Relaxed structures: Cmme Pb2OClF(001) on P63mc CdSe(11-20)

3 cells of Pb2OClF(001) on 2 of CdSe(11-20), with [1-10] along [0001]; the film is strained by +2.9% and −4.1% in the plane and +0.7% along its normal. The learned potential PET-MAD placed the film on the substrate, for up to three pairs of terminations. DFT then relaxed up to 6 Å on each side of the interface, with the rest of the substrate held and the rest of the film rigid, and the same atoms of each slab alone.

The interface (44 Cd, 24 Cl, 24 F, 24 O, 48 Pb and 44 Se atoms), relaxed in r2SCAN+rVV10:
208
Lattice="7.0487 0 0 0 14.9942 0 0 0 60.48" pbc="T T F"
Se 0.739 2.359 7.253
Se 4.264 5.131 7.253
Se 0.739 9.856 7.253
Se 4.264 12.628 7.253
Cd 3.142 2.926 7.949
Cd 6.669 4.565 7.948
Cd 3.142 10.423 7.949
Cd 6.669 12.062 7.948
Cd 7.027 1.241 9.494
Cd 3.5 6.252 9.493
Cd 7.027 8.738 9.494
Cd 3.5 13.749 9.493
Se 4.348 1.275 9.589
Se 0.823 6.218 9.588
Se 4.348 8.772 9.589
Se 0.823 13.715 9.588
Se 0.837 2.482 11.702
Se 4.361 5.013 11.703
Se 0.837 9.98 11.702
Se 4.361 12.511 11.703
Cd 3.493 2.511 11.768
Cd 7.017 4.984 11.769
Cd 3.493 10.008 11.768
Cd 7.017 12.481 11.769
Se 4.394 1.25 13.889
Cd 7.047 1.25 13.889
Se 0.87 6.248 13.889
Cd 3.523 6.248 13.889
Se 4.394 8.747 13.889
Cd 7.047 8.747 13.889
Se 0.87 13.745 13.889
Cd 3.523 13.745 13.889
Se 0.87 2.499 16.053
Cd 3.523 2.499 16.053
Se 4.394 4.998 16.053
Cd 7.047 4.998 16.053
Se 0.87 9.996 16.053
Cd 3.523 9.996 16.053
Se 4.394 12.495 16.053
Cd 7.047 12.495 16.053
Se 4.394 1.25 18.217
Cd 7.047 1.25 18.217
Se 0.87 6.248 18.217
Cd 3.523 6.248 18.217
Se 4.394 8.747 18.217
Cd 7.047 8.747 18.217
Se 0.87 13.745 18.217
Cd 3.523 13.745 18.217
Se 0.87 2.499 20.382
Cd 3.523 2.499 20.382
Se 4.394 4.998 20.382
Cd 7.047 4.998 20.382
Se 0.87 9.996 20.382
Cd 3.523 9.996 20.382
Se 4.394 12.495 20.382
Cd 7.047 12.495 20.382
Se 4.394 1.25 22.546
Cd 7.047 1.25 22.546
Se 0.87 6.248 22.546
Cd 3.523 6.248 22.546
Se 4.394 8.747 22.546
Cd 7.047 8.747 22.546
Se 0.87 13.745 22.546
Cd 3.523 13.745 22.546
Se 0.886 2.628 24.616
Cd 7.005 12.408 24.619
Cd 3.53 2.57 24.657
Cd 3.48 9.927 24.725
Se 4.363 12.415 24.655
Se 4.376 5.07 24.783
Cd 7.037 5.12 24.782
Se 0.829 9.919 24.776
Se 4.458 1.151 26.681
Se 0.814 13.815 26.667
Cd 0.056 1.348 26.754
Cd 3.443 13.671 26.794
Se 4.352 8.694 26.907
Cd 3.476 6.199 27.031
Se 0.816 6.265 27.049
Cd 7.009 8.783 27.033
Cd 6.646 12.498 28.523
Cd 3.557 2.582 28.616
Cd 3.253 10.064 28.844
Cd 6.905 4.676 28.95
Se 0.972 2.334 28.978
Se 4.104 12.536 29.019
Se 0.639 10.194 29.157
Se 4.316 5.036 29.252
F 2.853 8.337 30.372
F 4.697 1.921 30.492
F 0.123 13.453 30.518
Cl 0.291 5.225 31.66
Pb 0.862 8.453 31.73
Pb 4.376 7.131 31.831
Pb 1.806 12.194 31.808
Pb 6.574 2.002 31.89
Pb 3.091 3.383 31.925
Cl 4.893 10.258 31.961
Pb 5.32 13.389 31.983
Cl 2.452 0.214 32.06
O 3.725 5.265 33.121
O 2.596 7.756 33.101
O 1.335 10.235 33.082
O 5.982 0.228 33.193
O 4.831 2.752 33.217
O 0.119 12.719 33.203
Cl 6.059 7.708 34.349
Cl 1.387 2.806 34.398
Pb 1.938 5.982 34.388
Pb 3.129 9.594 34.392
Pb 6.613 10.867 34.433
Cl 3.56 12.706 34.449
Pb 4.198 0.921 34.486
Pb 5.462 4.566 34.455
Pb 0.758 14.55 34.472
F 6.028 0.248 36.036
F 4.851 2.749 36.043
F 3.679 5.246 36.036
F 2.501 7.747 36.043
F 1.329 10.245 36.036
F 0.152 12.745 36.043
Cl 2.501 0.243 37.645
Pb 6.645 2.06 37.642
Pb 3.06 3.434 37.641
Cl 0.151 5.241 37.645
Pb 4.295 7.058 37.642
Pb 0.71 8.432 37.641
Cl 4.85 10.239 37.645
Pb 1.946 12.056 37.642
Pb 5.409 13.43 37.641
O 6.028 0.248 38.942
O 4.851 2.748 38.91
O 3.678 5.246 38.942
O 2.502 7.747 38.91
O 1.329 10.244 38.942
O 0.152 12.745 38.91
Pb 4.236 0.935 40.21
Cl 1.327 2.742 40.21
Pb 5.471 4.56 40.209
Pb 1.887 5.933 40.21
Cl 6.026 7.74 40.21
Pb 3.122 9.558 40.209
Pb 6.586 10.931 40.21
Cl 3.677 12.738 40.21
Pb 0.772 14.556 40.209
F 6.028 0.248 41.81
F 4.851 2.749 41.817
F 3.679 5.246 41.81
F 2.501 7.747 41.817
F 1.329 10.245 41.81
F 0.152 12.745 41.817
Cl 2.501 0.243 43.419
Pb 6.645 2.06 43.416
Pb 3.06 3.434 43.414
Cl 0.151 5.241 43.419
Pb 4.295 7.058 43.416
Pb 0.71 8.432 43.414
Cl 4.85 10.239 43.419
Pb 1.946 12.056 43.416
Pb 5.409 13.43 43.414
O 6.028 0.248 44.716
O 4.851 2.748 44.684
O 3.678 5.246 44.716
O 2.502 7.747 44.684
O 1.329 10.244 44.716
O 0.152 12.745 44.684
Pb 4.236 0.935 45.984
Cl 1.327 2.742 45.984
Pb 5.471 4.56 45.983
Pb 1.887 5.933 45.984
Cl 6.026 7.74 45.984
Pb 3.122 9.558 45.983
Pb 6.586 10.931 45.984
Cl 3.677 12.738 45.984
Pb 0.772 14.556 45.983
F 6.028 0.248 47.584
F 4.851 2.749 47.591
F 3.679 5.246 47.584
F 2.501 7.747 47.591
F 1.329 10.245 47.584
F 0.152 12.745 47.591
Cl 2.506 0.246 49.226
Pb 6.666 2.02 49.213
Pb 3.039 3.476 49.214
Cl 0.156 5.244 49.226
Pb 4.316 7.018 49.213
Pb 0.689 8.474 49.214
Cl 4.856 10.242 49.226
Pb 1.967 12.016 49.213
Pb 5.388 13.473 49.214
O 4.854 2.751 50.421
O 2.504 7.749 50.421
O 0.155 12.747 50.421
O 6.027 0.251 50.627
O 3.678 5.249 50.627
O 1.328 10.247 50.627
Cl 1.321 2.746 51.658
Cl 6.021 7.744 51.658
Cl 3.671 12.742 51.658
Pb 4.197 1.049 51.799
Pb 5.515 4.454 51.796
Pb 1.848 6.048 51.799
Pb 3.166 9.452 51.796
Pb 6.547 11.046 51.799
Pb 0.816 14.45 51.796
F 4.851 2.755 53.194
F 2.502 7.753 53.194
F 0.152 12.751 53.194

The strained slab of Cmme Pb2OClF(001) alone (24 Cl, 24 F, 24 O and 48 Pb atoms), relaxed in r2SCAN+rVV10:
120
Lattice="7.0487 0 0 0 14.9942 0 0 0 35.84" pbc="T T F"
F 4.85 2.744 6.568
F 2.495 7.721 6.57
F 0.146 12.72 6.571
Pb 6.574 2.146 7.953
Pb 3.124 3.341 7.95
Pb 4.224 7.142 7.952
Pb 0.773 8.337 7.951
Pb 1.874 12.14 7.952
Pb 5.472 13.335 7.952
Cl 2.499 0.244 8.087
Cl 0.149 5.243 8.087
Cl 4.848 10.24 8.088
O 6.022 0.245 9.192
O 3.674 5.242 9.192
O 1.323 10.24 9.192
O 4.849 2.744 9.299
O 2.499 7.743 9.298
O 0.15 12.74 9.298
Pb 4.246 0.895 10.542
Cl 1.323 2.742 10.489
Pb 5.449 4.592 10.543
Pb 1.897 5.894 10.542
Cl 6.027 7.742 10.489
Pb 3.099 9.59 10.543
Pb 6.596 10.892 10.543
Cl 3.677 12.74 10.488
Pb 0.749 14.588 10.542
F 6.023 0.246 12.149
F 3.673 5.244 12.149
F 1.323 10.242 12.149
F 4.845 2.746 12.156
F 2.496 7.744 12.156
F 0.146 12.742 12.156
Cl 2.495 0.24 13.758
Pb 6.639 2.057 13.755
Pb 3.054 3.431 13.754
Cl 0.146 5.238 13.758
Pb 4.29 7.055 13.755
Pb 0.705 8.429 13.754
Cl 4.845 10.236 13.758
Pb 1.94 12.053 13.755
Pb 5.404 13.427 13.754
O 4.846 2.746 15.023
O 2.496 7.744 15.023
O 0.147 12.742 15.023
O 6.022 0.245 15.055
O 3.673 5.244 15.055
O 1.323 10.242 15.055
Pb 4.231 0.932 16.323
Cl 1.322 2.739 16.323
Pb 5.466 4.557 16.322
Pb 1.881 5.93 16.323
Cl 6.021 7.737 16.323
Pb 3.116 9.555 16.322
Pb 6.58 10.928 16.323
Cl 3.671 12.735 16.323
Pb 0.767 14.553 16.322
F 6.023 0.246 17.923
F 4.845 2.746 17.93
F 3.673 5.244 17.923
F 2.496 7.744 17.93
F 1.323 10.242 17.923
F 0.146 12.742 17.93
Cl 2.495 0.24 19.532
Pb 6.639 2.057 19.529
Pb 3.054 3.431 19.527
Cl 0.146 5.238 19.532
Pb 4.29 7.055 19.529
Pb 0.705 8.429 19.527
Cl 4.845 10.236 19.532
Pb 1.94 12.053 19.529
Pb 5.404 13.427 19.527
O 6.022 0.245 20.829
O 4.846 2.746 20.797
O 3.673 5.244 20.829
O 2.496 7.744 20.797
O 1.323 10.242 20.829
O 0.147 12.742 20.797
Pb 4.231 0.932 22.097
Cl 1.322 2.739 22.097
Pb 5.466 4.557 22.096
Pb 1.881 5.93 22.097
Cl 6.021 7.737 22.097
Pb 3.116 9.555 22.096
Pb 6.58 10.928 22.097
Cl 3.671 12.735 22.097
Pb 0.767 14.553 22.096
F 6.023 0.246 23.697
F 4.845 2.746 23.703
F 3.673 5.244 23.697
F 2.496 7.744 23.703
F 1.323 10.242 23.697
F 0.146 12.742 23.703
Cl 2.501 0.244 25.339
Pb 6.661 2.017 25.326
Pb 3.033 3.474 25.327
Cl 0.151 5.242 25.339
Pb 4.311 7.015 25.326
Pb 0.684 8.472 25.327
Cl 4.85 10.24 25.339
Pb 1.962 12.013 25.326
Pb 5.383 13.47 25.327
O 4.848 2.748 26.534
O 2.499 7.747 26.534
O 0.149 12.745 26.534
O 6.022 0.248 26.74
O 3.672 5.246 26.74
O 1.323 10.244 26.74
Cl 1.316 2.743 27.771
Cl 6.015 7.741 27.771
Cl 3.666 12.739 27.771
Pb 4.192 1.047 27.912
Pb 5.51 4.451 27.908
Pb 1.842 6.045 27.912
Pb 3.16 9.449 27.908
Pb 6.541 11.043 27.912
Pb 0.811 14.447 27.908
F 4.846 2.752 29.306
F 2.496 7.75 29.306
F 0.147 12.749 29.306
